Relaxed structures from a DFT study of Cl substituting for Ni at the coincidence interface of Si-terminated NiSi2(111) with Ti-terminated TiN(111)

They can include metastable forms and reference structures, such as a clean host or a free molecule. Learned potentials proposed many of the starting structures, and made any amorphous part.

A periodic cell (ClN36Ni34Si70Ti48), relaxed in r2SCAN with the first 45 atoms held:
189
Lattice="9.52 3.2978 0 -7.616 6.5957 0 0 0 25.4853" pbc="T T T"
N 3.16 1.16 19.832
N 0.298 1.735 19.925
N 5.089 3.35 19.925
N -3.524 4.99 19.925
N -2.553 2.259 19.969
N 7.909 2.808 19.999
N 2.236 3.923 19.963
N -0.642 4.45 19.999
N -6.387 5.575 19.963
N 4.115 6.116 19.999
N 1.256 6.656 20.042
N -1.602 7.174 19.963
Ti 4.713 1.685 20.968
Ti 1.928 2.243 20.968
Ti -4.779 6.147 20.968
Ti -0.06 0.109 21.111
Ti 3.859 4.474 21.111
Ti -1.936 5.493 21.111
Ti -0.968 2.774 21.222
Ti -3.791 3.374 21.222
Ti 6.621 3.927 21.222
Ti 0.981 4.978 21.207
Ti 2.846 7.258 21.207
Ti -0.061 7.733 21.207
Si 1.123 2.339 23.24
Si 5.199 2.334 23.24
Si -4.46 5.403 23.24
Si 2.999 5.609 23.225
Si -0.523 5.67 23.225
Si 1.291 8.69 23.225
Si -2.553 2.259 23.274
Ni 3.16 1.16 23.7
Ni -0.689 1.115 23.899
Ni -2.493 4.446 23.899
Ni 5.044 4.515 23.899
Ni 1.221 4.475 24.158
Ni 3.162 7.718 24.158
Ni -0.617 7.777 24.158
Si -0.659 3.339 24.746
Si 3.171 3.349 24.654
Si 6.956 3.378 24.746
Si -6.358 6.672 24.654
Si -2.567 6.651 24.654
Si 5.086 6.657 24.746
Si 1.256 6.656 24.872
Si 3.131 1.168 0.631
Si -0.687 1.166 0.746
Si -2.572 4.471 0.745
Si 5.027 4.476 0.743
Si 1.22 4.477 0.896
Si -0.678 7.769 0.893
Si 3.12 7.77 0.897
Ni 3.158 3.336 1.524
Ni -6.395 6.718 1.538
Ni -2.624 6.657 1.534
Ni -0.708 3.346 1.584
Ni 6.914 3.407 1.584
Ni 5.062 6.665 1.582
Ni 1.216 6.676 1.684
Si 1.228 2.291 2.334
Si 5.025 2.257 2.335
Si 3.139 5.548 2.315
Si -4.514 5.582 2.317
Si -0.712 5.563 2.338
Si 1.213 8.902 2.337
Si -2.593 2.276 2.384
Si -0.725 3.376 3.902
Si 3.115 3.358 3.857
Si 6.886 3.401 3.905
Si -6.431 6.723 3.873
Si -2.643 6.675 3.869
Si 1.182 6.69 3.944
Si 5.007 6.679 3.896
Ni -4.562 5.592 4.63
Ni -0.733 5.582 4.647
Ni 3.091 5.555 4.605
Ni 1.178 8.914 4.643
Ni -2.626 2.291 4.717
Ni 1.198 2.327 4.663
Ni 5 2.259 4.669
Si -0.695 1.204 5.433
Si -2.652 4.518 5.401
Si 4.967 4.471 5.415
Si -0.714 7.782 5.442
Si 3.067 7.767 5.382
Si 3.072 1.191 5.457
Si 1.177 4.51 5.456
Si 3.035 5.558 6.938
Si -2.654 2.304 7.011
Si 1.183 2.331 7.013
Si 4.925 2.285 7.018
Si -4.591 5.624 6.971
Si -0.748 5.628 6.98
Si 1.174 8.905 6.975
Ni 3.026 7.733 7.644
Ni -0.708 1.191 7.724
Ni 4.901 4.503 7.698
Ni -2.656 4.553 7.668
Ni -0.74 7.795 7.75
Ni 3.024 1.194 7.758
Ni 1.149 4.556 7.789
Si -0.742 3.397 8.441
Si 6.839 3.439 8.386
Si 4.96 6.73 8.435
Si 1.142 6.742 8.617
Si 3.016 3.357 8.685
Si -6.428 6.66 8.697
Si -2.717 6.789 8.654
Si -2.582 4.567 9.899
Si 3.061 7.824 9.947
Si 4.861 4.623 10.012
Si -0.64 1.202 10.089
Si -0.797 7.912 10.078
Si 1.154 4.648 10.153
Ni 6.801 3.624 10.581
Ni -0.758 3.477 10.68
Ni 5.024 6.791 10.688
Ni 2.979 3.609 11.033
Ni -2.574 6.813 10.99
Ni 1.137 6.909 10.992
Si -2.616 2.393 11.61
Si 0.912 2.366 11.65
Si 5.101 2.816 11.742
Si -0.709 5.619 11.652
Si 3.148 5.798 11.668
Si 3.207 1.375 11.769
Si 0.635 9.099 11.754
Si -3.545 5.065 11.984
Cl -6.259 5.679 12.272
Ti 6.692 3.859 13.65
Ti -0.929 2.847 13.696
Ti 0.975 5.016 13.715
Ti -3.829 3.339 13.774
Ti 3.807 4.418 13.799
Ti 2.826 7.184 13.845
Ti -0.001 7.687 13.802
Ti -0.003 0.079 13.863
Ti 4.762 1.666 13.9
Ti 1.932 2.271 13.889
Ti -1.916 5.563 13.886
Ti -4.754 6.147 13.936
N -1.29 1.192 14.931
N 5.398 4.973 14.923
N 1.571 0.642 15.044
N 6.375 2.251 14.963
N 3.523 2.803 15.019
N 0.622 3.383 14.972
N -2.234 3.892 14.958
N -5.096 4.447 14.992
N 2.538 5.534 14.982
N -0.285 6.071 15.001
N 1.561 8.308 14.981
N -3.167 6.638 15.063
Ti 3.176 1.168 16.234
Ti 0.292 1.728 16.196
Ti -2.551 2.252 16.155
Ti 7.92 2.808 16.184
Ti 5.096 3.363 16.19
Ti 2.223 3.918 16.194
Ti -0.633 4.446 16.192
Ti -3.499 4.988 16.222
Ti -6.369 5.555 16.231
Ti 4.122 6.106 16.194
Ti 1.276 6.652 16.214
Ti -1.574 7.193 16.223
N -0.034 0.058 17.466
N 4.778 1.715 17.461
N 1.88 2.273 17.457
N -0.974 2.806 17.464
N -3.813 3.341 17.471
N 6.661 3.913 17.466
N 3.81 4.474 17.46
N 0.949 5.011 17.476
N -1.891 5.534 17.475
N -4.774 6.087 17.467
N 2.841 7.201 17.481
N 0.005 7.749 17.479
Ti 1.557 0.606 18.692
Ti -1.282 1.155 18.744
Ti 6.365 2.26 18.74
Ti 3.484 2.827 18.691
Ti 0.609 3.381 18.739
Ti -2.229 3.902 18.749
Ti -5.103 4.428 18.745
Ti 5.382 5.01 18.746
Ti -3.169 6.643 18.695
Ti 2.522 5.563 18.773
Ti -0.318 6.105 18.777
Ti 1.569 8.295 18.779

A periodic cell (ClN36Ni34Si70Ti48), relaxed in r2SCAN with the first 45 atoms held:
189
Lattice="9.52 3.2978 0 -7.616 6.5957 0 0 0 25.4853" pbc="T T T"
N 3.16 1.16 19.832
N 0.298 1.735 19.925
N 5.089 3.35 19.925
N -3.524 4.99 19.925
N -2.553 2.259 19.969
N 7.909 2.808 19.999
N 2.236 3.923 19.963
N -0.642 4.45 19.999
N -6.387 5.575 19.963
N 4.115 6.116 19.999
N 1.256 6.656 20.042
N -1.602 7.174 19.963
Ti 4.713 1.685 20.968
Ti 1.928 2.243 20.968
Ti -4.779 6.147 20.968
Ti -0.06 0.109 21.111
Ti 3.859 4.474 21.111
Ti -1.936 5.493 21.111
Ti -0.968 2.774 21.222
Ti -3.791 3.374 21.222
Ti 6.621 3.927 21.222
Ti 0.981 4.978 21.207
Ti 2.846 7.258 21.207
Ti -0.061 7.733 21.207
Si 1.123 2.339 23.24
Si 5.199 2.334 23.24
Si -4.46 5.403 23.24
Si 2.999 5.609 23.225
Si -0.523 5.67 23.225
Si 1.291 8.69 23.225
Si -2.553 2.259 23.274
Ni 3.16 1.16 23.7
Ni -0.689 1.115 23.899
Ni -2.493 4.446 23.899
Ni 5.044 4.515 23.899
Ni 1.221 4.475 24.158
Ni 3.162 7.718 24.158
Ni -0.617 7.777 24.158
Si -0.659 3.339 24.746
Si 3.171 3.349 24.654
Si 6.956 3.378 24.746
Si -6.358 6.672 24.654
Si -2.567 6.651 24.654
Si 5.086 6.657 24.746
Si 1.256 6.656 24.872
Si 3.143 1.176 0.631
Si -0.675 1.167 0.74
Si -2.568 4.477 0.745
Si 5.037 4.483 0.741
Si 1.225 4.478 0.894
Si -0.659 7.769 0.895
Si 3.129 7.771 0.892
Ni 3.167 3.353 1.518
Ni -6.377 6.718 1.523
Ni -2.613 6.668 1.537
Ni -0.708 3.344 1.58
Ni 6.933 3.413 1.572
Ni 5.063 6.672 1.576
Ni 1.24 6.666 1.695
Si 1.243 2.295 2.306
Si 5.039 2.278 2.32
Si -4.5 5.587 2.313
Si -0.701 5.563 2.327
Si 1.232 8.902 2.317
Si -2.598 2.281 2.379
Si 3.161 5.551 2.352
Si 3.134 3.376 3.849
Si -0.724 3.375 3.892
Si 6.912 3.417 3.886
Si -6.404 6.723 3.852
Si -2.617 6.697 3.867
Si 5.013 6.698 3.891
Si 1.22 6.676 3.955
Ni 1.214 2.325 4.617
Ni 5.03 2.306 4.637
Ni -4.531 5.613 4.63
Ni -0.715 5.577 4.626
Ni 1.212 8.907 4.611
Ni -2.649 2.305 4.707
Ni 3.141 5.551 4.683
Si -0.699 1.212 5.353
Si 3.115 1.225 5.415
Si -2.632 4.52 5.407
Si 1.199 4.498 5.435
Si -0.698 7.793 5.388
Si 3.099 7.786 5.381
Si 5.008 4.467 5.53
Si -0.729 5.615 6.946
Si 1.184 8.921 6.935
Si -2.671 2.325 7.018
Si 1.203 2.321 6.954
Si 4.989 2.329 6.994
Si 3.102 5.535 7.03
Si -4.553 5.662 6.966
Ni -0.733 1.225 7.589
Ni 3.063 7.772 7.646
Ni 3.091 1.257 7.693
Ni 1.166 4.501 7.749
Ni -2.638 4.586 7.685
Ni -0.715 7.796 7.655
Ni 4.992 4.487 7.926
Si -0.746 3.386 8.422
Si -6.426 6.756 8.444
Si 1.136 6.684 8.497
Si 4.977 6.776 8.492
Si 6.928 3.375 8.645
Si -2.678 6.828 8.639
Si 3.021 3.342 8.77
Si -0.861 1.247 9.902
Si -2.621 4.642 9.922
Si 2.924 7.827 9.894
Si -0.715 7.827 9.96
Si 1.088 4.436 10.1
Si 4.88 4.58 10.24
Ni -6.633 6.776 10.643
Ni -0.887 3.409 10.664
Ni 1.113 6.593 10.778
Ni 4.984 6.837 10.767
Ni -2.526 6.982 11.008
Ni 2.822 3.545 11.275
Si -2.707 2.364 11.637
Si 4.978 2.706 11.613
Si -0.748 5.527 11.642
Si 2.918 1.016 11.711
Si 0.759 2.236 11.666
Si 3.065 5.862 11.742
Si -5.904 5.167 11.995
Si -3.52 5.226 12.014
Cl 0.343 9.298 12.133
Ti -0.949 2.852 13.69
Ti 6.643 3.89 13.744
Ti 0.997 5.024 13.696
Ti 0.068 0.078 13.758
Ti 4.717 1.648 13.834
Ti -3.854 3.36 13.784
Ti 3.801 4.426 13.809
Ti -0.016 7.703 13.831
Ti 1.933 2.282 13.863
Ti -1.907 5.573 13.9
Ti -4.752 6.118 13.979
Ti 2.844 7.173 13.951
N -1.272 1.177 14.895
N 0.621 3.382 14.943
N 1.573 0.639 15.025
N 6.349 2.237 14.955
N 3.517 2.801 15.006
N -2.239 3.895 14.96
N 5.388 4.999 14.954
N 2.536 5.508 15.02
N -0.283 6.08 15.008
N 1.553 8.322 14.963
N -5.091 4.437 15.062
N -3.17 6.639 15.077
Ti 3.169 1.171 16.229
Ti 0.286 1.716 16.168
Ti -2.543 2.251 16.166
Ti 7.929 2.814 16.177
Ti 5.091 3.355 16.185
Ti 2.214 3.906 16.203
Ti -0.626 4.441 16.182
Ti -3.501 4.979 16.244
Ti -6.387 5.564 16.236
Ti 4.129 6.09 16.226
Ti 1.263 6.645 16.229
Ti -1.583 7.2 16.221
N -0.039 0.063 17.465
N 4.771 1.714 17.462
N 1.874 2.268 17.455
N -0.971 2.804 17.463
N -3.806 3.34 17.484
N 6.66 3.912 17.463
N 3.805 4.464 17.47
N 0.949 5.007 17.48
N -1.886 5.537 17.474
N -4.776 6.09 17.472
N 2.837 7.202 17.492
N 0.001 7.755 17.476
Ti 1.556 0.605 18.688
Ti -1.282 1.156 18.742
Ti 6.365 2.261 18.741
Ti 3.483 2.824 18.693
Ti 0.607 3.379 18.737
Ti 5.383 5.008 18.75
Ti -3.168 6.645 18.698
Ti -2.227 3.903 18.753
Ti -5.104 4.43 18.751
Ti 2.519 5.563 18.78
Ti -0.317 6.105 18.776
Ti 1.567 8.296 18.782

A periodic cell (ClN36Ni34Si70Ti48), relaxed in r2SCAN with the first 45 atoms held:
189
Lattice="9.52 3.2978 0 -7.616 6.5957 0 0 0 25.4853" pbc="T T T"
N 3.16 1.16 19.832
N 0.298 1.735 19.925
N 5.089 3.35 19.925
N -3.524 4.99 19.925
N -2.553 2.259 19.969
N 7.909 2.808 19.999
N 2.236 3.923 19.963
N -0.642 4.45 19.999
N -6.387 5.575 19.963
N 4.115 6.116 19.999
N 1.256 6.656 20.042
N -1.602 7.174 19.963
Ti 4.713 1.685 20.968
Ti 1.928 2.243 20.968
Ti -4.779 6.147 20.968
Ti -0.06 0.109 21.111
Ti 3.859 4.474 21.111
Ti -1.936 5.493 21.111
Ti -0.968 2.774 21.222
Ti -3.791 3.374 21.222
Ti 6.621 3.927 21.222
Ti 0.981 4.978 21.207
Ti 2.846 7.258 21.207
Ti -0.061 7.733 21.207
Si 1.123 2.339 23.24
Si 5.199 2.334 23.24
Si -4.46 5.403 23.24
Si 2.999 5.609 23.225
Si -0.523 5.67 23.225
Si 1.291 8.69 23.225
Si -2.553 2.259 23.274
Ni 3.16 1.16 23.7
Ni -0.689 1.115 23.899
Ni -2.493 4.446 23.899
Ni 5.044 4.515 23.899
Ni 1.221 4.475 24.158
Ni 3.162 7.718 24.158
Ni -0.617 7.777 24.158
Si -0.659 3.339 24.746
Si 3.171 3.349 24.654
Si 6.956 3.378 24.746
Si -6.358 6.672 24.654
Si -2.567 6.651 24.654
Si 5.086 6.657 24.746
Si 1.256 6.656 24.872
Si 3.158 1.159 0.624
Si -0.656 1.151 0.739
Si -2.545 4.456 0.738
Si 5.057 4.465 0.738
Si 1.252 4.461 0.891
Si -0.645 7.754 0.891
Si 3.154 7.751 0.891
Ni 3.192 3.328 1.517
Ni -2.595 6.64 1.519
Ni -6.354 6.699 1.518
Ni -0.675 3.327 1.574
Ni 6.952 3.394 1.575
Ni 5.1 6.649 1.574
Ni 1.254 6.655 1.677
Si 5.065 2.24 2.309
Si 1.269 2.269 2.31
Si -0.677 5.544 2.312
Si 3.182 5.536 2.312
Si -4.474 5.562 2.309
Si 1.259 8.883 2.312
Si -2.554 2.258 2.377
Si 3.181 3.34 3.845
Si -2.578 6.643 3.846
Si -6.358 6.682 3.845
Si -0.658 3.343 3.886
Si 6.958 3.37 3.887
Si 1.254 6.654 3.932
Si 5.077 6.654 3.886
Ni 5.075 2.23 4.623
Ni 1.271 2.284 4.624
Ni -0.669 5.547 4.604
Ni 3.174 5.541 4.604
Ni -4.489 5.557 4.623
Ni 1.258 8.874 4.604
Ni -2.555 2.258 4.706
Si -0.616 1.154 5.389
Si 3.157 1.157 5.426
Si 5.04 4.428 5.391
Si -2.568 4.488 5.39
Si 1.255 4.478 5.404
Si -0.631 7.741 5.399
Si 3.139 7.743 5.401
Si 3.139 5.54 6.94
Si -0.653 5.574 6.939
Si 1.274 8.842 6.939
Si 5.04 2.221 6.959
Si -2.556 2.255 6.989
Si 1.293 2.256 6.959
Si -4.479 5.588 6.958
Ni -0.598 1.132 7.662
Ni 3.157 1.156 7.728
Ni 5.013 4.419 7.666
Ni -2.56 4.513 7.664
Ni 1.259 4.487 7.687
Ni -0.626 7.73 7.681
Ni 3.126 7.74 7.683
Si 6.957 3.342 8.355
Si -0.638 3.354 8.357
Si 5.056 6.665 8.357
Si 3.096 3.286 8.671
Si -6.274 6.633 8.666
Si -2.585 6.738 8.666
Si 1.253 6.652 8.868
Si -0.613 1.099 9.929
Si 4.994 4.447 9.935
Si -2.525 4.513 9.932
Si 1.231 4.429 10.022
Si 3.187 7.741 10.019
Si -0.662 7.779 10.014
Ni -0.687 3.251 10.575
Ni 6.898 3.43 10.573
Ni 5.168 6.671 10.574
Ni 3.046 3.507 11.062
Ni -6.44 6.477 11.053
Ni -2.367 6.672 11.055
Si -2.555 2.254 11.547
Si 0.868 2.111 11.706
Si 5.137 2.649 11.702
Si -4.148 5.29 11.705
Si 3.157 1.155 11.757
Si -0.966 5 11.806
Si 3.79 5.559 11.806
Si 0.935 9.412 11.813
Cl 1.247 6.661 12.159
Ti -0.951 2.86 13.663
Ti 6.687 3.868 13.665
Ti 5.644 6.643 13.662
Ti 0.029 0.101 13.89
Ti 4.741 1.668 13.907
Ti 1.929 2.278 13.904
Ti 3.805 4.402 13.888
Ti 0.909 5.005 13.853
Ti -1.973 5.574 13.886
Ti -4.809 6.131 13.906
Ti 2.858 7.185 13.853
Ti -0.002 7.784 13.857
N -1.288 1.183 14.939
N -2.254 3.893 14.937
N 5.402 4.999 14.938
N 6.342 2.276 14.997
N 0.602 3.36 14.996
N -5.084 4.441 14.996
N 2.53 5.569 15
N -0.325 6.097 15
N 1.56 8.305 15.002
N 1.58 0.653 15.052
N 3.509 2.783 15.052
N -3.227 6.641 15.052
Ti 3.159 1.161 16.244
Ti 0.288 1.733 16.203
Ti -2.553 2.26 16.152
Ti 7.914 2.811 16.21
Ti 5.09 3.36 16.203
Ti 2.211 3.924 16.221
Ti -0.648 4.453 16.209
Ti -3.517 4.983 16.202
Ti -6.376 5.553 16.222
Ti 4.115 6.111 16.209
Ti -1.59 7.195 16.221
Ti 1.255 6.656 16.25
N -0.037 0.06 17.475
N 4.769 1.716 17.47
N 1.874 2.276 17.47
N -0.983 2.809 17.47
N -3.814 3.345 17.471
N 6.658 3.923 17.471
N 3.804 4.479 17.475
N 0.939 5.013 17.488
N -1.905 5.538 17.474
N -4.779 6.084 17.47
N 2.836 7.204 17.488
N -0.009 7.752 17.488
Ti 1.554 0.604 18.698
Ti -1.286 1.158 18.749
Ti 6.363 2.262 18.742
Ti 3.481 2.829 18.698
Ti 0.604 3.382 18.741
Ti -2.232 3.906 18.749
Ti -5.103 4.431 18.742
Ti 5.381 5.012 18.749
Ti -3.172 6.644 18.698
Ti 2.52 5.566 18.783
Ti -0.321 6.107 18.783
Ti 1.567 8.297 18.784

A slab (ClN36Ni34Si70Ti48, net moment 6.5 μB), relaxed in r2SCAN with the first 45 atoms held:
189
Lattice="9.52 3.2978 0 -7.616 6.5957 0 0 0 36.29" pbc="T T F"
N 3.157 1.159 12.534
N 0.295 1.735 12.628
N 5.086 3.35 12.628
N -3.527 4.989 12.628
N -2.555 2.259 12.672
N 7.907 2.807 12.701
N 2.234 3.922 12.666
N -0.645 4.449 12.701
N -6.39 5.574 12.666
N 4.113 6.116 12.701
N 1.253 6.656 12.745
N -1.605 7.173 12.666
Ti 4.711 1.685 13.67
Ti 1.925 2.243 13.67
Ti -4.781 6.147 13.67
Ti -0.062 0.108 13.814
Ti 3.856 4.473 13.814
Ti -1.939 5.492 13.814
Ti -0.971 2.774 13.925
Ti -3.793 3.373 13.925
Ti 6.619 3.927 13.925
Ti 0.979 4.978 13.91
Ti 2.844 7.257 13.91
Ti -0.063 7.733 13.91
Si 1.121 2.339 15.942
Si 5.196 2.333 15.942
Si -4.462 5.402 15.942
Si 2.997 5.608 15.928
Si -0.526 5.669 15.928
Si 1.288 8.69 15.928
Si -2.555 2.259 15.977
Ni 3.157 1.159 16.403
Ni -0.691 1.114 16.601
Ni -2.496 4.445 16.601
Ni 5.042 4.515 16.601
Ni 1.219 4.474 16.86
Ni 3.159 7.717 16.86
Ni -0.619 7.776 16.86
Si -0.662 3.339 17.449
Si 3.169 3.348 17.356
Si 6.954 3.377 17.449
Si -6.36 6.671 17.356
Si -2.569 6.651 17.356
Si 5.083 6.656 17.449
Si 1.253 6.656 17.575
Cl -6.366 5.555 4.667
Ti -0.027 0.066 6.501
Ti 4.742 1.712 6.504
Ti 1.889 2.29 6.506
Ti -0.967 2.807 6.507
Ti -3.802 3.338 6.508
Ti 6.652 3.907 6.507
Ti 3.794 4.467 6.506
Ti 0.933 5.014 6.509
Ti -1.922 5.552 6.506
Ti -4.768 6.106 6.499
Ti 2.838 7.195 6.505
Ti -0.041 7.748 6.511
N 1.566 0.611 7.634
N -5.094 4.458 7.642
N 1.565 8.303 7.645
N -1.299 1.166 7.667
N 6.327 2.256 7.667
N 3.477 2.816 7.66
N 0.62 3.363 7.667
N -2.232 3.904 7.671
N 5.381 5.008 7.671
N 2.52 5.55 7.666
N -0.333 6.102 7.67
N -3.175 6.657 7.656
Ti 3.153 1.155 8.856
Ti 0.299 1.708 8.879
Ti -2.553 2.258 8.901
Ti 7.92 2.806 8.89
Ti 5.065 3.359 8.883
Ti 2.209 3.918 8.888
Ti -0.648 4.457 8.895
Ti -3.514 5.005 8.878
Ti -6.371 5.557 8.877
Ti 4.105 6.114 8.89
Ti 1.257 6.66 8.899
Ti -1.602 7.199 8.887
N 4.752 1.71 10.139
N 1.881 2.268 10.139
N -4.783 6.096 10.135
N -0.035 0.052 10.157
N -0.968 2.805 10.17
N -3.821 3.358 10.17
N 6.647 3.909 10.17
N 3.796 4.481 10.161
N 0.943 5.016 10.173
N -1.906 5.542 10.161
N 2.831 7.211 10.169
N -0.015 7.746 10.173
Ti 1.559 0.603 11.38
Ti 6.359 2.259 11.441
Ti 3.474 2.82 11.382
Ti 0.604 3.381 11.441
Ti -5.107 4.433 11.439
Ti -3.179 6.648 11.381
Ti -1.286 1.155 11.451
Ti -2.235 3.909 11.453
Ti 5.374 5.01 11.453
Ti 2.515 5.565 11.474
Ti -0.323 6.109 11.476
Ti 1.567 8.295 11.473
Si 3.159 1.159 18.836
Si -0.653 1.152 18.946
Si -2.546 4.457 18.946
Si 5.058 4.464 18.945
Si 1.254 4.466 19.095
Si 3.152 7.749 19.095
Si -0.642 7.752 19.095
Ni 3.189 3.333 19.74
Ni -2.589 6.641 19.739
Ni -6.356 6.693 19.736
Ni -0.672 3.334 19.787
Ni 6.956 3.389 19.79
Ni 5.094 6.646 19.789
Ni 1.253 6.654 19.906
Si 5.065 2.241 20.548
Si 1.266 2.267 20.542
Si -4.472 5.56 20.543
Si -2.552 2.258 20.599
Si -0.677 5.544 20.563
Si 3.18 5.538 20.564
Si 1.258 8.882 20.559
Si -0.656 3.345 22.116
Si 3.175 3.347 22.088
Si 6.959 3.372 22.12
Si -2.572 6.647 22.087
Si -6.356 6.676 22.082
Si 5.082 6.651 22.12
Si 1.254 6.657 22.182
Ni 5.066 2.241 22.891
Ni -2.546 2.258 22.94
Ni 1.264 2.271 22.878
Ni -0.673 5.546 22.895
Ni 3.175 5.547 22.898
Ni -4.473 5.554 22.878
Ni 1.257 8.881 22.884
Si -0.632 1.169 23.693
Si 3.149 1.152 23.676
Si 5.067 4.443 23.68
Si -2.574 4.46 23.688
Si 1.252 4.459 23.67
Si -0.645 7.755 23.67
Si 3.151 7.762 23.676
Si 5.054 2.249 25.228
Si 1.255 2.259 25.215
Si -4.466 5.558 25.215
Si -0.661 5.554 25.232
Si 3.162 5.559 25.235
Si 1.256 8.864 25.221
Si -2.547 2.255 25.256
Ni 3.14 1.149 26.008
Ni -0.627 1.155 26.024
Ni 5.062 4.448 25.997
Ni -2.562 4.459 26.008
Ni 1.251 4.462 25.991
Ni -0.652 7.755 25.99
Ni 3.154 7.77 26.008
Si 3.155 3.349 26.77
Si -0.656 3.359 26.776
Si 6.973 3.362 26.771
Si -2.559 6.662 26.775
Si 1.254 6.654 26.772
Si 5.05 6.652 26.772
Si -6.362 6.652 26.926
Si -0.529 1.1 28.414
Si 3.048 1.083 28.405
Si 1.262 4.441 28.372
Si 5.062 4.45 28.356
Si -2.573 4.454 28.38
Si -0.643 7.766 28.371
Si 3.152 7.877 28.404
Ni -0.646 3.348 29.05
Ni 3.164 3.317 29.045
Ni 6.995 3.38 29.046
Ni -2.567 6.656 29.048
Ni 1.259 6.663 29.047
Ni 5.025 6.659 29.048
Si 1.252 2.203 29.787
Si -2.576 2.279 29.755
Si 5.096 2.265 29.757
Si 3.147 5.52 29.754
Si -4.507 5.583 29.784
Si -0.65 5.557 29.773
Si 1.31 8.88 29.781
